Relaxed surfaces of BiTeSe3 (P21/m)

Miller indices refer to the conventional cell with roughly a = 7.2 Å, b = 4.4 Å, c = 10.7 Å, beta = 100.7°. A slab's termination, or an adsorbate's site, needn't be the most stable one. Unless it was free, the lattice is the bulk crystal's, which may come from another functional.

A (10-2) slab (6 Bi, 18 Se and 6 Te atoms), relaxed in r2SCAN+rVV10 with the first 14 atoms held:
30
Lattice="4.3499 0 0 0 15.9263 0 0 0 28.6022" pbc="T T F"
Se 1.087 12.853 11.722
Te 1.087 9.55 11.961
Bi 3.262 14.651 12.216
Se 1.087 7.117 12.388
Se 1.087 0.741 12.942
Se 3.262 10.304 13.832
Se 3.262 3.929 14.386
Bi 1.087 12.321 14.558
Te 3.262 1.496 14.813
Se 3.262 14.119 15.052
Se 1.087 7.651 16.215
Te 1.087 4.348 16.454
Bi 3.262 9.449 16.709
Se 1.087 1.915 16.88
Se 1.087 2.416 7.283
Bi 3.262 4.109 7.847
Se 1.087 6.567 8.591
Se 3.262 15.733 9.424
Bi 1.087 1.529 10.029
Se 3.262 9.364 10.045
Te 3.262 6.74 10.257
Se 3.262 3.744 10.486
Se 1.087 11.347 17.284
Se 3.262 4.748 18.154
Te 3.262 14.171 18.579
Bi 1.087 7.05 18.844
Se 3.262 8.729 19.485
Se 3.262 0.395 19.576
Se 1.087 13.361 20.617
Te 1.087 15.466 21.691

A (111) slab (8 Bi, 24 Se and 8 Te atoms), relaxed in r2SCAN+rVV10 with the first 12 atoms held:
40
Lattice="8.1339 0 0 0.8961 11.3729 0 0 0 28.2333" pbc="T T F"
Te 2.759 8.958 12.726
Te 3.944 0.935 12.827
Se 6.323 6.239 13.994
Se 2.147 6.33 13.959
Se 4.551 9.662 14.275
Bi 8.229 4.107 14.374
Bi 4.283 4.305 14.544
Se 8.857 10.123 14.643
Se 6.188 2.173 14.924
Se 2.231 2.082 14.959
Te 8.567 7.477 16.09
Te 2.514 10.827 16.191
Se 6.774 1.576 7.48
Se 6.166 10.02 7.946
Te 8.108 3.595 8.078
Se 6.332 5.412 8.199
Se 2.216 5.862 8.186
Bi 4.036 8.09 8.229
Se 2.165 9.907 8.189
Bi 8.418 7.872 8.36
Te 5.052 0.76 9.307
Se 4.447 7.805 10.942
Se 8.375 7.858 11.036
Bi 2.249 5.61 11.111
Bi 6.419 5.558 11.169
Se 2.246 0.182 11.251
Se 6.184 0.186 11.468
Se 4.34 3.717 11.454
Se 8.382 3.533 11.71
Se 4.195 4.727 17.309
Se 2.425 8.184 17.372
Bi 6.067 2.497 17.604
Bi 2.275 2.682 17.712
Se 8.148 5.039 17.706
Se 6.693 8.752 17.713
Se 0.136 0.576 18.048
Se 4.054 0.745 18.251
Te 6.482 5.733 19.511
Te 7.997 9.361 19.676
Se 7.948 7.008 21.027

A (11-1) slab (8 Bi, 24 Se and 8 Te atoms), relaxed in r2SCAN+rVV10 with the first 16 atoms held:
40
Lattice="8.1339 0 0 -3.7564 10.7719 0 0 0 28.5508" pbc="T T F"
Te -1.893 9.905 11.73
Se 3.655 0.65 12.5
Se -0.173 1.241 12.499
Bi 5.903 6.201 12.495
Bi 1.956 6.461 12.504
Te 1.618 2.757 13.269
Se 3.862 5.034 14.133
Se -0.096 4.985 14.217
Se -2.506 8.623 14.334
Se 1.67 8.574 14.418
Te 7.671 0.079 15.282
Bi 3.576 7.146 16.046
Se 1.329 1.595 16.052
Se 5.634 2.186 16.051
Bi -0.37 7.407 16.056
Te -0.708 3.703 16.821
Se -2.156 6.693 7.438
Se 1.722 7.218 7.423
Te 0.174 9.19 7.698
Se 5.523 0.259 8.34
Bi -0.2 5.486 8.899
Bi 4.055 5.697 9.026
Se 1.728 0.308 9.115
Te 3.623 1.885 9.342
Se 5.874 4.164 10.496
Se -0.165 7.506 10.747
Se 1.847 3.916 10.851
Se 3.955 7.692 10.863
Se 1.578 5.916 17.688
Se 3.685 9.692 17.7
Se 5.698 6.102 17.804
Se -0.342 9.444 18.055
Te 5.666 0.951 19.209
Se -0.573 2.528 19.436
Bi 1.477 7.91 19.525
Bi -2.401 8.122 19.652
Se 3.766 2.577 20.211
Te 5.359 4.418 20.853
Se 3.811 6.39 21.128
Se -0.446 6.915 21.113

A (31-1) slab (12 Bi, 36 Se and 12 Te atoms), relaxed in r2SCAN+rVV10 with the first 28 atoms held:
60
Lattice="11.4081 0 0 5.9955 13.4754 0 0 0 28.6375" pbc="T T F"
Se 10.224 5.671 11.279
Te 9.976 0.215 11.501
Se 1.228 1.664 11.506
Se 6.16 4.752 11.513
Bi 9.794 8.498 11.453
Se 9.075 11.461 11.63
Se 8.967 2.437 13.186
Te 2.071 0.208 13.315
Se 11.883 9.146 13.303
Se 16.814 12.234 13.31
Bi 8.249 5.4 13.363
Te 11.635 3.689 13.525
Se 2.887 5.139 13.531
Se 7.818 8.227 13.537
Bi 11.452 11.973 13.477
Se 4.739 1.46 13.654
Se 10.626 5.912 15.21
Se 1.069 2.233 15.334
Te 3.729 3.683 15.34
Se 13.542 12.62 15.328
Bi 9.907 8.874 15.388
Bi 7.116 1.972 15.501
Te 13.293 7.164 15.55
Se 4.546 8.613 15.555
Se 9.477 11.701 15.561
Se 6.397 4.934 15.679
Se 12.284 9.386 17.235
Se 2.728 5.707 17.359
Se 12.798 12.742 7.259
Bi 6.313 1.904 7.48
Se 5.69 5.143 7.573
Se 13.787 7.055 7.824
Te 3.597 5.292 8.99
Se 8.433 2.524 9.121
Se 11.609 9.395 9.112
Te 14.169 9.429 9.12
Bi 10.958 12.202 9.19
Se 4.47 1.718 9.441
Bi 7.816 5.257 9.46
Se 7.53 8.6 9.468
Se 5.576 11.932 9.524
Se 12.949 12.439 11.025
Te 6.383 10.164 11.116
Se 15.172 8.608 11.2
Bi 6.566 1.868 11.404
Bi 11.603 12.076 17.255
Se 6.24 11.788 17.371
Bi 8.599 5.389 17.47
Te 5.375 7.18 17.491
Se 7.838 8.161 17.532
Te 15.14 10.594 17.543
Se 5.102 1.715 17.573
Se 9.048 2.443 17.57
Bi 6.997 2.415 19.35
Se 4.35 8.957 19.316
Te 7.42 10.901 19.313
Se 6.759 5.077 19.563
Se 14.254 12.307 19.577
Te 10.258 0.364 19.864
Se 6.371 12.466 21.251
